Relaxed surfaces of Ca3SrO4 (C2/m)

Miller indices refer to the conventional cell with roughly a = 11.5 Å, b = 3.5 Å, c = 6.0 Å, beta = 100.0°. A slab's termination, or an adsorbate's site, needn't be the most stable one. Unless it was free, the lattice is the bulk crystal's, which may come from another functional.

A (31-1) slab (15 Ca, 20 O and 5 Sr atoms), relaxed in r2SCAN:
40
Lattice="6.925 0 0 3.4522 6.913 0 0 0 25.3116" pbc="T T F"
Sr 6.903 6.901 7.644
O 5.24 1.76 7.758
Ca 6.924 3.434 7.837
O 8.705 5.163 7.848
O 1.683 1.764 7.871
Ca 3.441 3.499 7.852
O 5.12 5.148 7.857
Ca 3.46 6.905 7.859
O 6.954 3.496 10.147
Ca 1.734 1.72 10.208
Sr 5.169 1.712 10.213
O 3.407 3.488 10.224
Ca 5.173 5.208 10.21
Ca 8.644 5.178 10.208
O 3.499 6.888 10.2
O 6.852 6.868 10.218
O 1.766 1.697 12.642
O 8.688 5.232 12.587
Ca 3.429 0.015 12.656
O 5.125 1.678 12.724
Ca 3.444 3.455 12.656
Sr 6.907 3.455 12.656
O 5.123 5.214 12.67
Ca 3.46 6.895 12.656
O 0.037 0.042 15.094
O 3.39 0.022 15.111
Ca 1.715 1.703 15.101
Ca 5.169 1.732 15.104
O 3.482 3.423 15.087
Ca 5.155 5.191 15.104
Sr 8.644 5.198 15.098
O 6.86 3.414 15.165
O 5.206 5.146 17.44
Ca 3.428 0.005 17.453
O 5.109 1.747 17.464
O 1.768 1.763 17.454
Ca 3.447 3.411 17.459
Ca 6.889 3.477 17.475
O 8.573 5.15 17.554
Sr 6.91 0.009 17.668

A (101) slab (15 Ca, 20 O and 5 Sr atoms), relaxed in r2SCAN:
40
Lattice="3.4533 0 0 0 13.8421 0 0 0 25.2963" pbc="T T F"
Sr 1.727 5.2 7.668
Ca 1.727 1.689 7.847
O 0 3.364 7.821
O 0 7.043 7.808
Ca 1.727 8.698 7.812
O 0 10.429 7.786
Ca 1.727 12.149 7.818
O 0 13.823 7.865
Ca 0 0.005 10.208
O 1.727 1.749 10.153
Ca 0 3.475 10.164
O 1.727 5.178 10.167
Ca 0 6.923 10.185
O 1.727 8.58 10.198
Sr 0 10.406 10.236
O 1.727 12.223 10.214
Sr 1.727 1.736 12.648
O 0 3.57 12.611
Ca 1.727 5.2 12.575
O 0 6.947 12.564
Ca 1.727 8.657 12.648
O 0 10.367 12.732
Ca 1.727 12.115 12.721
O 0 13.745 12.685
O 1.727 1.724 15.143
Ca 0 3.468 15.088
O 1.727 5.092 15.082
Sr 0 6.908 15.06
O 1.727 8.734 15.098
Ca 0 10.391 15.111
O 1.727 12.137 15.13
Ca 0 13.839 15.132
Ca 1.727 1.783 17.449
O 0 3.492 17.431
O 0 0.109 17.476
Ca 1.727 5.166 17.478
O 0 6.885 17.51
Ca 1.727 8.616 17.484
O 0 10.272 17.488
Sr 1.727 12.114 17.628
